Relaxed structures: amorphous SiO2/HfO2 with an oxide layer of 50% Sc and 50% Ti

Each slab has the added oxide between SiO2 below and HfO2 above. Learned potentials melted, quenched and relaxed it. DFT then relaxed only its middle, for up to 12 steps.

A slab (Hf24O110Sc4Si24Ti4), relaxed in r2SCAN:
166
Lattice="10.5 0 0 0 10.5 0 0 0 29" pbc="T T F"
O 5.078 5.465 5.344
O 4.267 8.167 5.291
O 4.216 2.88 5.419
O 3.462 0.288 5.534
O 9.48 2.924 5.731
O 1.594 2.156 5.813
O 6.843 3.628 5.783
O 1.657 8.867 5.93
Si 5.261 3.991 6.044
Si 5.203 6.975 5.97
Si 3.259 9.254 6.041
Si 3.172 1.799 6.09
O 6.788 7.422 6.072
O 10.28 0.239 6.166
O 8.656 5.58 6.254
O 9.494 8.159 6.302
Si 0.085 1.847 6.362
Si 8.335 3.964 6.358
Si 8.275 7.118 6.734
Si 0.212 9.227 6.653
O 4.516 6.729 7.41
O 3.715 9.208 7.612
O 3.427 1.845 7.701
O 4.916 3.97 7.657
O 8.313 3.641 7.939
O 0.013 2.103 7.964
O 0.502 9.185 8.272
O 8.092 7.309 8.354
Si 3.869 7.798 8.409
Si 4.4 2.756 8.63
Si 9.313 2.744 8.832
O 2.362 7.375 8.837
O 5.733 1.923 9.025
O 8.345 1.577 9.471
Si 1.109 8.273 9.47
O 4.877 8.044 9.666
Si 6.841 1.187 9.919
O 3.638 3.348 9.923
O 6.565 10.101 9.895
O 10.068 3.57 9.99
Ti 8.587 6.828 10.031
O 10.374 7.358 9.996
O 8.053 5.063 10.445
Si 6.025 8.731 10.586
O 1.672 9.27 10.648
O 7.331 7.804 10.844
O 3.054 1.061 11
Si 9.261 4.264 11.21
Si 3.141 2.662 11.297
O 6.635 1.722 11.441
Si 2.14 10.391 11.719
O 1.755 3.227 11.885
O 9.883 5.539 11.983
O 5.41 8.973 12.056
O 0.905 0.716 12.409
O 4.357 2.925 12.42
O 9.227 3.11 12.378
Si 5.715 1.997 12.704
O 3.083 9.769 12.881
Ti 0.661 2.389 13.12
Si 4.651 9.656 13.3
O 5.164 0.694 13.438
O 1.055 6.631 13.543
O 8.867 7.54 13.624
Ti 9.889 5.991 13.727
O 6.459 2.883 13.825
Sc 8.471 3.146 14.283
O 1.921 2.433 14.426
O 3.086 5.091 14.366
O 9.68 1.519 14.497
O 0.074 4.216 14.487
Si 2.307 6.518 14.542
Sc 4.609 3.806 14.663
O 8.197 5.16 14.694
O 2.902 7.964 14.66
O 5.177 9.039 14.688
Si 8.533 8.007 15.125
O 8.777 9.613 15.252
O 0.937 10.21 15.343
Si 9.914 0.234 15.455
O 7.045 7.641 15.633
O 5.878 4.707 15.709
Hf 1.609 4.181 15.881
O 9.551 7.114 16.03
Si 5.578 8.209 16.014
Sc 2.24 1.26 16.051
Si 7.409 4.875 16.107
O 1.675 6.266 16.069
O 3.527 3.062 16.24
Sc 1.927 8.623 16.223
O 8.12 3.37 16.41
O 4.606 7 16.444
O 3.31 10.132 16.369
O 0.767 2.679 16.87
O 9.853 0.673 17.042
O 5.674 9.045 17.451
O 7.637 5.617 17.558
Hf 9.438 2.836 17.889
O 0.272 8.519 17.885
O 5.232 1.429 18.018
O 2.531 4.742 18.003
O 10.228 4.847 17.971
O 2.694 1.342 18.113
Hf 9.411 6.77 18.058
O 2.922 8.304 18.123
O 8.237 8.545 18.102
O 5.128 4.758 18.162
Hf 3.931 6.394 18.2
Hf 4.099 10.191 18.249
O 8.197 1.246 18.446
Hf 4.055 3.083 18.382
Ti 9.249 10.063 18.508
Hf 1.198 4.826 19.529
Hf 6.698 4.942 19.488
O 5.459 6.866 19.451
Hf 1.469 8.344 19.547
Hf 6.731 8.437 19.49
Hf 6.586 1.407 19.579
O 0.215 2.905 19.569
O 8.066 3.432 19.649
Hf 1.471 1.364 19.675
O 0.252 6.664 19.655
O 0.221 10.263 19.659
O 5.544 10.09 19.787
O 5.525 3.116 19.903
O 8.027 6.62 19.929
O 2.762 3.114 20.029
O 2.724 6.54 19.979
O 2.798 10.104 20
O 8.094 10.022 20.081
O 1.65 1.378 21.658
O 6.899 1.375 21.659
O 1.65 4.876 21.66
O 6.897 4.877 21.66
O 1.649 8.377 21.657
O 6.9 8.373 21.657
O 4.177 1.377 21.859
O 9.43 1.374 21.858
O 4.177 4.88 21.858
O 9.427 4.871 21.859
O 4.178 8.377 21.856
O 9.428 8.374 21.856
Hf 3.067 3.128 22.143
Hf 8.316 3.123 22.144
Hf 3.066 6.629 22.143
Hf 8.317 6.624 22.143
Hf 3.067 10.126 22.143
Hf 8.318 10.125 22.143
Hf 0.406 1.372 23.246
Hf 5.652 1.375 23.245
Hf 0.403 4.872 23.246
Hf 5.652 4.877 23.247
Hf 0.402 8.373 23.244
Hf 5.655 8.375 23.245
O 1.701 3.124 23.616
O 6.947 3.125 23.615
O 1.701 6.627 23.617
O 6.951 6.628 23.617
O 1.701 10.125 23.616
O 6.95 10.128 23.615
O 4.507 3.129 23.671
O 9.759 3.122 23.671
O 4.51 6.629 23.67
O 9.76 6.623 23.668
O 4.509 10.126 23.67
O 9.759 10.123 23.67

A slab (Hf24O110Sc4Si24Ti4), relaxed in r2SCAN:
166
Lattice="10.5 0 0 0 10.5 0 0 0 29" pbc="T T F"
O 6.141 0.869 5.314
O 4.824 8.987 5.435
O 6.362 3.542 5.541
O 5.346 5.989 5.493
O 8.602 1.873 5.601
O 3.577 0.885 5.935
Si 7.016 2.098 5.941
Si 4.957 0.007 6.043
O 0.947 1.643 6.075
O 10.083 3.88 6.064
O 9.335 6.486 6.125
Si 5.143 7.518 6.102
O 1.465 5.712 6.169
Si 9.977 2.309 6.41
Si 5.979 4.816 6.471
Si 10.425 5.354 6.621
O 6.708 7.78 6.583
O 1.809 9.721 6.727
Si 2.174 0.802 6.755
Si 7.979 6.825 7.001
O 3.753 7.246 6.966
O 7.331 5.355 7.19
Si 2.366 6.455 7.32
O 6.782 2.084 7.554
O 5.356 10.391 7.64
O 5.014 4.557 7.751
O 1.222 7.476 7.865
O 9.706 1.882 7.957
Si 1.21 9.049 8.075
O 10.347 5.186 8.236
O 8.545 7.534 8.321
Si 6.513 0.741 8.411
O 2.41 1.189 8.351
O 2.702 5.34 8.447
O 10.334 9.829 8.35
O 7.905 10.429 8.43
Si 9.359 0.531 8.791
Si 4.13 4.897 9.068
Si 9.557 6.385 9.195
O 2.161 9.364 9.358
Si 2.455 0.416 9.778
O 4.045 3.576 9.941
O 4.613 6.247 9.867
O 6.489 1.13 10.036
O 8.607 5.435 10.131
O 0.018 7.297 10.15
O 9.133 0.746 10.391
O 3.861 0.585 10.486
O 1.286 0.954 10.798
Sc 4.867 2.146 10.887
Si 7.707 0.607 11.184
O 2.499 7.286 11.196
O 6.337 4.525 11.336
Si 4.043 6.838 11.277
Si 0.95 7.666 11.448
Si 7.746 5.375 11.491
O 7.291 9.571 11.529
O 5.075 8.014 11.761
O 7.468 6.923 11.909
O 0.913 9.198 11.986
Si 6.616 8.266 12.243
Si 1.124 0.301 12.295
O 4.049 5.588 12.31
O 7.702 1.671 12.36
Si 5.202 4.498 12.572
O 0.253 6.764 12.621
O 4.598 2.992 12.675
O 8.519 4.638 12.739
O 2.366 0.732 13.202
O 10.324 0.733 13.26
O 5.102 0.133 13.488
Sc 9.123 2.713 13.47
O 6.019 4.982 13.841
O 6.691 8.42 13.876
Sc 3.901 1.56 14.117
Si 10.398 7.161 14.139
O 9.709 8.66 14.222
O 0.3 3.426 14.367
Ti 7.671 5.077 14.544
Ti 5.17 9.41 14.767
O 9.172 6.354 14.879
O 8.079 3.47 15.027
O 1.209 7.152 15.028
O 3.863 8.195 15.043
Ti 10.461 10.276 15.003
O 4.703 3.055 15.33
Sc 8.015 8.161 15.553
Si 0.586 2.864 15.822
O 1.518 10.088 15.808
O 4.286 0.288 15.914
O 10.108 1.496 15.929
O 6.818 6.279 15.857
O 3.159 5.323 15.996
O 2.184 2.415 16.071
O 6.502 9.569 16.178
Hf 2.701 7.184 16.268
O 9.207 9.72 16.352
Ti 3.706 3.702 16.541
O 0.154 3.794 17.137
Hf 2.749 0.406 17.277
Hf 6.029 0.546 17.482
O 7.803 1.831 17.627
O 4.529 7.171 17.586
O 8.271 7.247 17.642
O 4.291 1.925 17.713
Hf 6.255 6.039 17.685
O 0.886 6.726 17.714
Hf 9.457 0.557 17.834
O 5.101 4.41 17.973
Hf 9.741 5.535 18.048
O 0.97 1.151 18.097
O 2.461 8.963 18.051
O 7.787 4.762 18.297
O 2.585 3.977 18.637
O 4.673 10.084 18.589
O 7.476 10.056 18.622
O 9.987 9.403 19.018
Hf 1.025 2.893 19.19
Hf 1.002 8.036 19.199
Hf 4.329 8.242 19.209
Hf 8.009 3.013 19.271
Hf 4.278 3.062 19.337
Hf 8.185 8.371 19.286
O 9.949 4.241 19.518
O 6.25 7.285 19.582
O 9.563 1.724 19.696
O 6.196 2.156 19.747
O 9.751 6.918 19.762
O 2.736 1.771 19.871
O 2.738 7.156 19.862
O 0.976 3.002 21.422
O 4.47 3.005 21.42
O 7.978 3.002 21.419
O 0.975 8.251 21.417
O 4.47 8.254 21.417
O 7.978 8.252 21.414
O 0.979 0.475 21.612
O 4.478 0.479 21.611
O 7.979 0.477 21.613
O 0.981 5.724 21.613
O 4.478 5.728 21.612
O 7.98 5.726 21.607
Hf 2.728 1.596 21.904
Hf 6.229 1.594 21.903
Hf 9.73 1.593 21.904
Hf 2.728 6.845 21.903
Hf 6.23 6.843 21.898
Hf 9.73 6.843 21.9
Hf 0.979 4.258 23.006
Hf 4.478 4.261 23.003
Hf 7.98 4.26 23
Hf 0.978 9.507 23.002
Hf 4.477 9.51 23.001
Hf 7.979 9.506 23
O 2.729 0.16 23.431
O 6.228 0.158 23.43
O 9.729 0.156 23.431
O 2.727 2.969 23.376
O 6.227 2.969 23.371
O 9.729 2.966 23.375
O 2.731 5.411 23.433
O 6.231 5.409 23.427
O 9.727 5.409 23.429
O 2.726 8.218 23.372
O 6.228 8.217 23.366
O 9.728 8.215 23.369

A slab (Hf24O110Sc4Si24Ti4), relaxed in r2SCAN:
166
Lattice="10.5 0 0 0 10.5 0 0 0 29" pbc="T T F"
O 1.266 4.502 5.279
O 0.423 7.21 5.387
O 9.204 5.132 5.456
O 2.024 1.841 5.604
O 6.231 4.824 5.644
O 7.524 7.031 5.713
O 1.295 9.807 5.672
Si 0.225 5.643 5.843
O 9.134 9.117 5.827
O 6.347 9.361 5.794
O 3.734 3.728 5.988
Si 2.143 3.384 6.108
Si 7.704 5.474 6.05
Si 0.193 8.676 6.112
O 3.873 10.435 6.196
Si 2.305 0.413 6.338
Si 7.675 8.526 6.274
Si 4.957 4.532 6.672
Si 5.14 9.681 6.869
O 4.251 5.845 7.311
O 0.579 5.734 7.437
O 1.551 3.405 7.65
O 7.866 5.01 7.599
O 4.654 8.32 7.608
O 0.396 8.59 7.704
O 2.048 0.667 7.921
O 5.615 3.677 7.889
O 7.579 8.41 7.899
O 5.914 10.472 8.071
O 7.849 2.363 8.338
Si 7.139 3.821 8.418
Si 4.088 7.032 8.398
Si 1.022 4.642 8.562
O 2.556 7.418 8.748
Si 7.001 9.549 8.894
Si 1.189 8.236 9.052
O 8.342 10.413 9.092
Si 1.345 0.717 9.379
Si 8.69 1.429 9.446
O 10.35 1.438 9.41
O 10.22 4.626 9.55
O 2.238 4.926 9.635
O 4.876 6.733 9.755
O 0.206 7.263 9.937
O 1.338 9.645 9.858
O 7.055 4.294 9.957
O 2.397 1.549 10.277
O 6.553 8.909 10.274
Si 10.186 5.892 10.626
O 7.987 1.669 10.9
O 8.695 5.952 11.225
Si 2.252 4.991 11.283
O 4.801 2.362 11.423
Si 7.376 5.017 11.353
Si 4.803 6.683 11.37
Si 3.187 2.11 11.58
O 0.787 5.506 11.769
O 6.116 5.896 11.842
O 3.407 6.012 11.797
Si 6.266 9.082 11.843
O 2.534 3.553 11.911
Ti 6.516 1.921 12.005
O 4.918 8.153 12.09
O 5.734 0.055 12.189
O 7.496 3.832 12.45
O 7.516 8.606 12.722
O 2.859 1.079 12.789
O 6.806 1.802 13.728
O 9.8 7.607 13.711
Sc 4.224 10.297 13.807
Si 8.56 8.595 13.974
O 9.16 10.09 14.153
Ti 8.188 3.599 14.28
O 1.827 6.724 14.372
O 9.41 2.223 14.495
O 9.191 5.08 14.527
Sc 2.084 1.375 14.698
O 1.827 3.257 14.825
O 2.559 9.756 14.766
Ti 0.027 6.347 14.853
O 4.097 1.521 15.047
O 4.923 7.258 15.007
O 5.7 10.069 15.105
Si 9.287 0.793 15.234
Ti 3.319 6.492 15.34
O 7.803 8.101 15.333
O 6.929 3.549 15.521
Hf 5.996 1.7 15.674
O 0.285 0.561 15.958
O 7.922 0.762 16.146
Hf 6.086 8.442 16.138
Sc 1.492 8.901 16.148
O 3.4 4.834 16.241
Si 1.943 3.939 16.259
O 0.746 5.04 16.33
O 0.027 7.408 16.383
O 2.954 7.45 16.836
O 1.819 2.776 17.435
O 6.033 1.933 17.686
O 6.123 9.752 17.779
O 1.95 9.967 17.791
O 9.11 4.657 17.91
O 5.894 7.224 17.947
O 9.265 2.004 18.012
O 5.631 4.633 18.012
Hf 0.174 5.978 18.124
O 9.406 10.013 18.069
Hf 0.479 0.949 18.177
Sc 7.409 5.666 18.217
Hf 7.625 0.742 18.288
Hf 4.066 5.925 18.268
O 2.156 5.262 18.432
O 8.769 7.103 18.692
O 0.761 7.664 19.197
Hf 5.638 3.187 19.438
O 3.851 2.358 19.47
Hf 9.206 3.39 19.522
Hf 2.254 3.499 19.506
O 3.861 7.572 19.45
Hf 9.459 8.721 19.537
Hf 5.581 8.811 19.461
Hf 2.326 8.94 19.509
O 0.609 2.283 19.704
O 7.456 2.127 19.795
O 0.261 4.838 19.947
O 7.506 9.757 19.927
O 7.478 4.736 19.968
O 4.078 4.829 20.001
O 4.073 10.021 19.96
O 0.588 10.124 19.996
O 2.252 3.615 21.624
O 5.755 3.606 21.627
O 9.252 3.61 21.624
O 2.247 8.861 21.623
O 5.753 8.857 21.629
O 9.243 8.86 21.627
O 2.252 0.885 21.825
O 5.752 0.882 21.832
O 9.25 0.885 21.828
O 2.25 6.137 21.809
O 5.749 6.131 21.817
O 9.247 6.135 21.814
Hf 0.498 5.02 22.102
Hf 3.998 5.018 22.107
Hf 7.499 5.016 22.107
Hf 0.499 10.271 22.113
Hf 4 10.271 22.119
Hf 7.501 10.268 22.12
Hf 2.252 2.357 23.209
Hf 5.754 2.353 23.214
Hf 9.254 2.356 23.212
Hf 2.248 7.601 23.203
Hf 5.75 7.598 23.207
Hf 9.248 7.599 23.206
O 0.503 1.205 23.64
O 4.001 1.205 23.646
O 7.503 1.203 23.648
O 0.501 3.646 23.575
O 3.999 3.644 23.579
O 7.504 3.643 23.582
O 0.5 6.449 23.629
O 3.997 6.449 23.633
O 7.499 6.447 23.634
O 0.495 8.89 23.578
O 3.995 8.889 23.581
O 7.498 8.887 23.587

A slab (Hf24O110Sc4Si24Ti4), relaxed in r2SCAN:
166
Lattice="10.5 0 0 0 10.5 0 0 0 29" pbc="T T F"
O 4.432 2.27 5.35
O 1.666 3.479 5.467
O 6.175 0.134 5.635
O 9.395 3.806 5.694
O 7.003 2.709 5.768
O 8.606 9.774 6.019
Si 5.783 1.675 6.077
Si 3.135 2.977 6.083
O 7.207 5.324 6.31
O 6.801 7.912 6.292
O 0.163 8.031 6.342
Si 0.353 3.848 6.418
Si 7.929 3.869 6.42
Si 7.053 9.508 6.461
O 0.58 0.2 6.575
O 3.737 4.37 6.648
O 2.503 6.864 6.795
Si 10.016 9.482 6.758
O 0.433 5.36 7.035
O 2.725 1.775 7.088
Si 6.63 6.561 7.197
Si 0.928 6.899 7.248
Si 3.577 5.791 7.394
O 5.041 6.431 7.485
Si 1.262 1.297 7.578
O 0.365 2.667 7.565
O 5.627 1.62 7.711
O 8.175 3.65 8.007
O 6.676 9.743 8.034
O 9.646 9.429 8.326
O 7.392 6.573 8.641
Si 6.426 0.661 8.769
O 2.892 5.455 8.825
O 0.65 7.372 8.803
O 1.536 0.612 9.007
O 7.923 1.244 9.032
Si 8.174 2.822 9.382
Si 10.21 8.473 9.504
O 5.462 0.449 10.05
O 9.533 3.005 10.212
O 6.863 3.308 10.194
Si 3.559 5.017 10.234
O 5.138 5.422 10.194
Si 7.602 6.984 10.187
O 9.064 7.735 10.376
Si 1.453 0.281 10.567
O 3.624 3.409 10.589
O 6.481 7.986 10.72
O 0.453 9.417 10.658
Si 6.315 4.601 10.992
O 2.945 10.422 11.018
O 7.565 5.635 11.103
Si 4.518 0.217 11.358
O 2.701 5.671 11.449
O 0.67 1.37 11.458
Si 10.24 2.753 11.662
O 0.729 4.001 11.954
Si 4.22 3.098 12.112
O 5.062 9.484 12.213
O 4.551 1.55 12.266
O 5.577 3.995 12.306
Si 6.397 8.573 12.251
Si 1.985 4.774 12.628
O 7.754 9.339 12.565
Sc 9.701 9.348 12.592
O 9.148 2.561 12.798
O 3.061 3.616 13.112
O 6.219 7.363 13.301
O 0.398 8.421 13.726
O 9.683 0.271 13.937
O 1.683 5.628 13.94
O 8.146 6.034 14.743
Si 6.688 6.757 14.737
O 2.166 10.424 14.653
Hf 9.033 2.117 14.789
O 5.579 5.583 15.012
O 10.191 3.861 15.092
Sc 1.417 7.391 15.054
O 4.776 10.263 15.076
Ti 0.442 10.312 15.222
O 7.719 3.536 15.736
Si 3.333 9.975 15.701
O 7.568 1.051 15.802
Sc 1.571 4.409 15.805
O 6.76 7.921 15.869
O 0.028 1.401 16.002
Ti 9.027 5.001 15.98
O 3.117 8.368 16.023
O 3.336 3.3 16.06
O 0.171 6.2 16.15
Sc 6.33 10.026 16.127
Ti 4.549 4.829 16.261
O 0.473 8.853 16.345
O 3.064 5.832 16.37
O 3.085 0.252 17.11
Hf 7.26 2.478 17.479
O 5.376 3.586 17.498
O 8.559 6.232 17.646
O 5.606 1.035 17.657
O 9.098 3.767 17.678
O 1.142 4.11 17.685
O 5.276 6.155 17.729
O 5.372 8.866 17.739
Hf 3.693 2.171 17.785
Hf 10.298 7.581 17.836
O 8.571 8.863 17.77
Hf 3.615 7.532 17.926
O 8.867 1.363 18.117
Hf 6.989 7.609 18.136
O 1.718 6.937 18.212
O 1.69 1.759 18.293
Ti 10.496 2.514 18.448
O 3.459 3.815 19.127
O 0.228 9.189 19.087
O 7.062 3.725 19.289
Hf 5.282 4.808 19.34
Hf 1.744 5.134 19.294
O 3.346 9.04 19.252
Hf 5.362 10.248 19.342
Hf 8.768 10.261 19.339
Hf 1.834 10.44 19.291
Hf 8.742 4.924 19.355
O 3.708 1.079 19.726
O 3.628 6.26 19.74
O 10.339 6.325 19.681
O 6.998 8.966 19.655
O 7.008 0.963 19.829
O 10.474 3.726 19.825
O 6.998 6.263 19.758
O 0.002 1.047 19.869
O 1.776 5.135 21.438
O 5.275 5.137 21.436
O 8.785 5.136 21.438
O 1.777 10.385 21.437
O 5.278 10.389 21.437
O 8.785 10.384 21.438
O 1.777 2.413 21.633
O 5.273 2.416 21.63
O 8.774 2.413 21.635
O 1.773 7.663 21.637
O 5.273 7.664 21.633
O 8.771 7.662 21.636
Hf 0.025 1.3 21.921
Hf 3.524 1.301 21.921
Hf 7.023 1.303 21.922
Hf 0.022 6.55 21.924
Hf 3.522 6.552 21.922
Hf 7.021 6.552 21.924
Hf 1.776 3.886 23.022
Hf 5.274 3.887 23.021
Hf 8.777 3.887 23.022
Hf 1.774 9.137 23.023
Hf 5.274 9.138 23.022
Hf 8.774 9.136 23.023
O 0.026 2.74 23.445
O 3.526 2.741 23.447
O 7.022 2.742 23.446
O 0.027 5.181 23.397
O 3.524 5.183 23.395
O 7.025 5.181 23.392
O 0.021 7.99 23.447
O 3.525 7.992 23.448
O 7.02 7.99 23.45
O 0.026 10.43 23.395
O 3.524 10.432 23.393
O 7.026 10.432 23.392

A slab (Hf24O110Sc4Si24Ti4), relaxed in r2SCAN:
166
Lattice="10.5 0 0 0 10.5 0 0 0 29" pbc="T T F"
O 7.487 4.775 5.28
O 4.785 4.361 5.389
O 6.222 2.207 5.552
O 2.153 3.563 5.749
O 9.976 4.324 5.714
O 9.567 6.902 5.745
Si 6.265 3.812 5.838
O 0.274 1.742 6.039
Si 8.825 5.439 6.043
O 1.538 8.068 5.965
O 9.984 9.557 6.134
O 6.051 10.086 6.112
O 8.296 1.01 6.206
Si 0.625 3.317 6.283
Si 3.409 4.463 6.272
O 2.889 5.972 6.294
O 4.306 8.141 6.369
Si 6.728 1.001 6.536
Si 10.488 8.053 6.483
Si 9.77 0.587 6.627
Si 2.859 7.511 6.734
Si 5.507 8.925 7.115
O 6.395 3.799 7.459
O 8.242 5.737 7.529
O 6.797 7.999 7.553
O 0.604 3.731 7.838
O 3.838 4.085 7.806
O 0.049 7.833 8.135
O 9.853 0.628 8.234
O 6.477 1.127 8.164
Si 7.15 6.618 8.347
O 2.609 7.785 8.318
O 4.895 9.647 8.434
O 1.711 10.247 8.443
Si 5.287 4.387 8.468
O 5.663 5.964 8.534
O 3.79 1.357 8.709
Si 1.305 8.671 8.766
Si 5.176 0.609 8.987
Si 2.389 0.911 9.412
Si 1.111 3.848 9.386
Si 9.249 0.89 9.736
O 1.824 2.41 9.66
O 7.905 7.017 9.729
O 8.179 2.129 9.752
O 5.683 3.481 9.815
O 1.882 5.239 9.822
O 10.283 3.886 10.278
O 0.863 8.651 10.306
O 8.359 10.16 10.36
O 5.399 0.632 10.566
Si 7.042 2.943 10.566
O 2.65 0.028 10.802
O 10.456 1.013 10.794
O 7.8 4.276 11.023
Si 2.506 6.129 11.097
O 3.033 7.747 11.056
O 3.961 5.439 11.222
Si 8.217 6.899 11.306
Si 2.096 9.049 11.295
Si 9.368 4.319 11.499
O 9.46 5.936 11.735
Si 8.278 9.78 11.933
O 6.773 2.099 12.02
O 6.843 6.559 12.018
O 8.829 8.254 12.033
Si 5.822 0.71 12.113
Ti 5.215 5.927 12.439
O 1.516 6.151 12.369
O 6.727 9.886 12.399
Sc 0.55 0.801 12.634
O 1.379 9.277 12.725
O 9.553 3.369 12.767
O 9.102 0.152 13.041
O 2.046 2.031 12.992
O 4.719 0.753 13.275
O 5.307 4.399 13.348
Sc 0.347 7.397 13.421
O 4.777 7.249 13.579
Sc 8.241 2.403 13.915
Ti 3.271 1.747 14.214
O 9.315 6.574 14.534
O 7.269 0.879 14.806
O 1.653 7.205 14.986
O 9.823 1.723 15.05
O 7.519 3.994 15.074
O 0.172 9.341 15.095
O 2.691 0.339 15.168
Si 4.694 7.181 15.205
Hf 5.435 4.127 15.304
O 5.016 2.17 15.42
O 2.917 3.312 15.369
O 3.898 5.747 15.433
Sc 5.571 0.084 15.541
Hf 8.918 10.322 15.491
Ti 8.922 5.236 15.569
O 4.081 8.619 15.637
Ti 1.981 9.015 15.642
O 0.043 4.348 15.687
Hf 1.951 5.288 15.89
O 6.094 6.725 15.933
O 7.275 9.28 16.294
Hf 0.173 2.431 16.822
O 8.428 5.817 17.246
O 9.442 0.562 17.283
Hf 3.618 2.424 17.3
O 4.941 4.137 17.252
O 4.842 0.64 17.385
O 1.814 9.055 17.421
O 1.818 3.735 17.505
O 1.838 6.257 17.53
O 1.779 1.31 17.617
Hf 7.117 7.527 17.602
O 9.562 3.268 18.105
O 5.567 8.368 18.481
O 8.643 8.452 18.525
Hf 1.741 10.322 18.912
Hf 8.578 4.721 19.09
Hf 1.835 5.034 19.067
Hf 5.282 10.146 19.084
Hf 8.774 10.274 19.053
O 3.82 3.026 19.17
Hf 5.302 4.437 19.21
O 7.025 3.493 19.271
O 6.922 6.07 19.38
O 7.008 0.522 19.537
O 3.476 0.322 19.64
O 10.475 5.619 19.627
O 3.601 5.782 19.64
O 0.037 0.512 19.662
O 1.758 4.667 21.258
O 5.26 4.664 21.257
O 8.755 4.666 21.256
O 1.762 9.917 21.262
O 5.256 9.915 21.256
O 8.757 9.915 21.259
O 1.758 1.945 21.454
O 5.256 1.944 21.455
O 8.757 1.942 21.453
O 1.758 7.195 21.453
O 5.258 7.193 21.451
O 8.758 7.194 21.453
Hf 0.007 0.832 21.744
Hf 3.507 0.83 21.744
Hf 7.005 0.831 21.741
Hf 0.007 6.082 21.74
Hf 3.508 6.081 21.739
Hf 7.007 6.081 21.739
Hf 1.758 3.418 22.843
Hf 5.257 3.418 22.844
Hf 8.756 3.418 22.841
Hf 1.759 8.666 22.845
Hf 5.258 8.667 22.841
Hf 8.758 8.667 22.844
O 0.004 4.714 23.214
O 3.509 4.713 23.215
O 7.008 4.715 23.217
O 0.007 9.963 23.219
O 3.511 9.962 23.221
O 7.005 9.964 23.215
O 0.007 2.273 23.268
O 3.506 2.271 23.27
O 7.008 2.272 23.265
O 0.009 7.521 23.267
O 3.509 7.52 23.266
O 7.008 7.522 23.265
